Relaxed structures: Pnma TcP3(100) on P63mc ZnO(10-10)

1 cell of TcP3(100) on 1 of ZnO(10-10), with [010] along [1-210]; the film is strained by +4.1% and +1.4% in the plane and −0.6% along its normal. The learned potential PET-MAD placed the film on the substrate, for up to three pairs of terminations. DFT then relaxed up to 6 Å on each side of the interface, with the rest of the substrate held and the rest of the film rigid, and the same atoms of each slab alone.

The strained slab of Pnma TcP3(100) alone (18 P and 6 Tc atoms), relaxed in r2SCAN+rVV10:
24
Lattice="3.232 0 0 0 5.2019 0 0 0 34.56" pbc="T T F"
P 1.628 5.106 6.539
Tc 0.013 3.524 7.495
P 1.628 1.766 7.817
P 0.013 4.545 9.458
P 1.629 0.871 9.84
P 0.014 3.603 11.463
Tc 1.629 1.933 11.937
P 0.017 0.206 12.783
P 1.629 2.809 14.136
Tc 0.011 4.535 14.983
P 1.625 1.007 15.466
P 0.012 3.467 17.081
P 1.627 1.965 17.46
P 0.01 4.426 19.073
Tc 1.626 0.895 19.561
P 0.007 2.624 20.405
P 1.626 0.022 21.763
Tc 0.01 3.496 22.609
P 1.628 1.824 23.095
P 0.009 4.548 24.71
P 1.626 0.851 25.069
P 0 3.661 26.762
Tc 1.62 1.877 27.036
P 3.229 0.345 27.889
